Relaxed crystal structures

NOF3 (P63mc), relaxed in r2SCAN+rVV10:
{"group": "P6_3mc", "cell": {"a": 5.809, "c": 4.552}, "sites": [["N", "2b", "1/3", "2/3", 0], ["O", "2b", "1/3", "2/3", 0.7476], ["F", "6c", 0.2062, 0.7938, 0.147]]}

NF3 (R-3), relaxed in r2SCAN+rVV10:
{"group": "R-3", "cell": {"a": 4.59, "c": 17.781}, "sites": [["N", "6c", 0, 0, 0.2245], ["F", "18f", 0.2693, 0.9997, 0.2591]]}
